Relaxed surfaces of SbAs3Se6 (P21/m)

Miller indices refer to the conventional cell with roughly a = 11.7 Å, b = 3.9 Å, c = 12.6 Å, beta = 106.6°. A slab's termination, or an adsorbate's site, needn't be the most stable one. Unless it was free, the lattice is the bulk crystal's, which may come from another functional.

A (001) slab (6 As, 2 Sb and 12 Se atoms), relaxed in r2SCAN+rVV10 with the first 8 atoms held:
20
Lattice="3.8087 0 0 0 11.6417 0 0 0 24.9186" pbc="T T F"
Se 2.856 6.187 10.232
Se 0.952 1.145 11.022
As 0.952 8.184 11.006
Se 2.856 9.762 11.866
Se 2.856 3.821 12.803
As 2.856 1.535 13.568
Se 0.952 6.903 14.068
As 0.952 4.434 14.678
Se 0.952 5.441 7.129
Se 2.856 2.423 7.836
As 2.856 6.961 7.995
Se 0.952 9.107 8.797
Sb 0.952 3.629 9.194
Sb 2.856 11.358 9.769
Se 0.952 1.666 15.216
Se 2.856 10.014 15.475
As 2.856 7.151 15.912
Se 2.856 4.732 16.501
As 0.952 9.995 17.105
Se 0.952 7.726 17.782

A (10-2) slab (12 As, 4 Sb and 24 Se atoms), relaxed in r2SCAN+rVV10:
40
Lattice="3.8087 0 0 0 22.8261 0 0 0 24.2644" pbc="T T F"
Se 0.952 8.63 7.214
Sb 0.952 20.036 7.446
Se 2.856 21.857 7.519
Se 2.856 17.367 7.729
Se 2.856 5.414 7.762
Se 0.952 2.25 8.108
As 0.952 15.254 8.149
Se 2.856 13.456 8.283
As 2.856 9.59 8.539
As 0.952 6.561 9.172
As 2.856 3.584 9.49
As 0.952 0.516 9.774
Se 0.952 19.653 10.027
As 2.856 17.786 10.074
Se 2.856 8.139 10.441
Se 0.952 11.269 10.522
Se 0.952 15.735 10.478
Sb 2.856 13.07 10.949
Se 0.952 4.781 10.955
Se 2.856 1.31 11.208
Se 0.952 21.516 13.056
Sb 0.952 9.756 13.315
Se 2.856 18.045 13.31
Se 2.856 11.557 13.742
Se 2.856 7.091 13.786
Se 0.952 14.687 13.823
Se 2.856 3.173 14.238
As 0.952 5.04 14.19
As 2.856 22.31 14.49
As 0.952 19.242 14.775
As 2.856 16.265 15.092
As 0.952 13.236 15.725
Se 0.952 9.37 15.982
As 2.856 7.572 16.116
Se 2.856 20.576 16.157
Se 0.952 5.459 16.535
Se 0.952 17.412 16.503
Se 0.952 0.969 16.746
Sb 2.856 2.79 16.818
Se 2.856 14.196 17.051

A (10-3) slab (18 As, 6 Sb and 36 Se atoms), relaxed in r2SCAN+rVV10 with the first 24 atoms held:
60
Lattice="3.8087 0 0 0 33.386 0 0 0 27.4867" pbc="T T F"
As 0.952 27.195 11.436
Se 2.856 29.337 11.47
Sb 0.952 31.88 11.577
Se 2.856 13.071 12
Se 0.952 16.416 12.156
Se 2.856 0.221 12.287
Se 2.856 19.745 12.274
Se 0.952 3.348 13.03
Se 0.952 22.872 13.017
Se 2.856 6.678 13.148
Se 0.952 10.023 13.304
Sb 2.856 24.6 13.727
Se 0.952 27.143 13.834
As 2.856 29.285 13.869
Se 0.952 31.063 14.128
As 0.952 1.47 14.54
As 2.856 4.574 14.576
As 0.952 7.6 14.764
As 2.856 10.704 14.8
Se 2.856 14.497 15.213
As 0.952 16.275 15.472
Se 2.856 18.417 15.506
Sb 0.952 20.96 15.614
Se 2.856 2.151 16.036
Se 2.856 2.906 7.121
As 0.952 4.686 7.388
Se 2.856 6.845 7.423
Sb 0.952 9.486 7.637
Se 2.856 11.261 8.055
Se 0.952 0.29 8.874
Se 0.952 14.306 9.009
Se 2.856 17.579 9.124
Se 0.952 20.929 9.229
Sb 2.856 1.956 9.634
Se 0.952 4.683 9.765
As 2.856 6.782 9.801
Se 0.952 8.623 10.098
As 0.952 12.413 10.486
As 2.856 15.485 10.531
As 0.952 18.48 10.714
As 2.856 21.577 10.734
Se 2.856 25.414 11.169
Se 0.952 5.495 16.17
Se 2.856 8.825 16.289
Se 2.856 22.696 16.298
Se 0.952 25.747 16.974
Se 2.856 29.087 17.072
Se 0.952 11.856 17.254
Se 0.952 32.538 17.364
Sb 2.856 13.615 17.691
Se 0.952 16.255 17.859
As 2.856 18.375 17.892
Se 0.952 20.167 18.164
As 0.952 23.921 18.535
As 2.856 26.994 18.514
As 0.952 29.979 18.718
As 2.856 33.063 18.903
Se 2.856 24.615 20.028
Se 0.952 27.91 20.109
Se 2.856 31.13 20.285

A (20-3) slab (18 As, 6 Sb and 36 Se atoms), relaxed in r2SCAN+rVV10 with the first 28 atoms held:
60
Lattice="3.8087 0 0 0 36.1045 0 0 0 28.4515" pbc="T T F"
Se 2.856 21.015 11.624
As 2.856 30.181 11.659
Se 2.856 34.768 11.866
As 0.952 18.986 12.31
Se 0.952 12.369 12.365
Se 2.856 17.224 12.663
As 0.952 27.244 12.666
Se 0.952 31.591 12.872
Se 2.856 9.165 13.34
As 2.856 13.512 13.546
Se 0.952 23.533 13.549
Se 2.856 28.388 13.846
As 2.856 21.771 13.901
Se 0.952 5.989 14.346
Sb 0.952 0.928 14.605
As 0.952 10.576 14.553
Se 0.952 19.742 14.588
Se 2.856 2.794 14.694
Se 0.952 15.444 15.25
Sb 2.856 17.31 15.339
As 2.856 7.662 15.391
Se 2.856 34.601 15.357
Se 2.856 12.249 15.599
As 0.952 32.572 16.043
Se 0.952 25.954 16.098
As 0.952 4.726 16.398
Se 2.856 30.809 16.395
Se 0.952 9.073 16.604
Sb 0.952 10.093 7.266
Se 2.856 11.868 7.261
Se 2.856 7.349 7.924
As 0.952 5.349 8.57
Se 0.952 34.858 8.605
Se 2.856 3.548 8.935
Se 2.856 31.665 9.629
As 2.856 35.987 9.8
Se 0.952 9.91 9.886
As 2.856 8.113 10.176
Se 0.952 28.52 10.637
Se 0.952 6.073 10.837
Se 2.856 25.343 10.757
As 0.952 33.066 10.814
Sb 0.952 23.531 10.92
Se 0.952 1.769 11.567
Sb 2.856 3.645 11.592
Se 2.856 22.695 16.96
Se 0.952 1.023 17.302
As 2.856 27.054 17.325
Se 2.856 5.838 17.601
As 2.856 35.371 17.616
Se 0.952 19.449 17.912
As 0.952 24.112 18.209
Se 0.952 33.301 18.315
As 2.856 21.198 18.967
Sb 2.856 30.811 19.01
Se 0.952 28.985 19.168
Se 2.856 25.684 19.31
As 0.952 18.223 19.923
Se 0.952 22.523 20.207
Se 2.856 19.294 21.161

A (10-1) slab (12 As, 4 Sb and 24 Se atoms), relaxed in r2SCAN+rVV10 with the first 26 atoms held:
40
Lattice="3.8087 0 0 0 14.089 0 0 0 35.3765" pbc="T T F"
Se 0.952 13.214 11.923
Se 0.952 6.823 12.112
As 2.856 0.54 12.758
Sb 2.856 4.678 13.481
Se 2.856 10.383 13.711
Se 0.952 2.855 13.889
As 0.952 12.065 14.507
Se 2.856 13.955 15.072
Se 0.952 7.587 15.522
As 2.856 9.477 16.087
Se 2.856 4.598 16.705
Se 0.952 11.158 16.883
Sb 0.952 2.775 17.113
As 0.952 6.912 17.836
Se 2.856 0.63 18.482
Se 2.856 8.328 18.672
Se 0.952 3.567 19.671
As 0.952 12.944 19.681
As 2.856 1.961 20.478
Se 2.856 11.338 20.488
Se 0.952 6.577 21.488
Se 0.952 0.187 21.677
As 2.856 7.993 22.323
Sb 2.856 12.13 23.046
Se 2.856 3.747 23.276
Se 0.952 10.307 23.454
Se 2.856 11.424 7.073
Sb 0.952 9.715 7.555
Se 2.856 7.27 8.93
As 0.952 5.513 10.12
Se 0.952 10.255 10.125
Se 2.856 3.888 10.934
As 2.856 8.601 10.887
As 0.952 5.452 24.067
Se 2.856 7.297 24.631
Se 0.952 0.907 25.021
As 2.856 2.861 25.597
Se 0.952 4.49 26.422
As 0.952 0.232 27.281
Se 2.856 1.571 28.22

A (102) slab (18 As, 6 Sb and 36 Se atoms), relaxed in r2SCAN+rVV10 with the first 36 atoms held:
60
Lattice="3.8087 0 0 0 29.2791 0 0 0 30.3562" pbc="T T F"
Se 2.856 5.153 11.743
As 2.856 14.271 11.687
As 2.856 20.677 11.901
Se 2.856 23.079 12.102
Se 0.952 8.265 12.163
As 0.952 27.797 12.177
Sb 2.856 1.978 12.306
Se 2.856 17.032 12.299
Sb 0.952 5.915 13.448
Se 0.952 20.14 13.455
As 2.856 9.374 13.577
Se 2.856 28.907 13.591
Se 0.952 14.093 13.651
As 0.952 16.495 13.852
Se 0.952 2.74 14.011
As 0.952 22.901 14.067
Se 0.952 25.41 14.483
Se 0.952 10.903 15.078
Se 2.856 7.683 15.279
Se 2.856 22.455 15.873
Se 2.856 15.846 16.345
As 2.856 24.964 16.289
As 2.856 2.091 16.504
Se 2.856 4.493 16.705
As 0.952 9.211 16.78
Se 0.952 18.958 16.766
Sb 2.856 12.671 16.908
Se 2.856 27.725 16.901
Se 0.952 1.554 18.057
Sb 0.952 16.608 18.051
Se 2.856 10.321 18.193
As 2.856 20.068 18.179
Se 0.952 24.786 18.254
As 0.952 27.188 18.455
Se 0.952 13.433 18.614
As 0.952 4.315 18.669
As 2.856 10.182 7.202
Se 2.856 12.523 7.569
Se 2.856 23.103 7.649
Se 0.952 26.448 7.649
Se 0.952 9.441 8.658
As 2.856 27.693 8.977
Sb 0.952 24.185 9.061
As 0.952 12.259 9.501
Se 0.952 14.712 9.891
Se 0.952 0.111 10.404
Se 2.856 26.205 10.806
Se 2.856 11.778 11.309
Se 0.952 6.808 19.047
Se 0.952 21.66 19.55
Se 2.856 18.475 19.952
Se 2.856 3.874 20.465
As 2.856 6.327 20.855
Sb 2.856 23.68 21.295
As 0.952 20.172 21.379
Se 2.856 9.145 21.698
Se 2.856 21.417 22.708
Se 0.952 24.762 22.708
Se 0.952 6.063 22.787
As 0.952 8.404 23.154
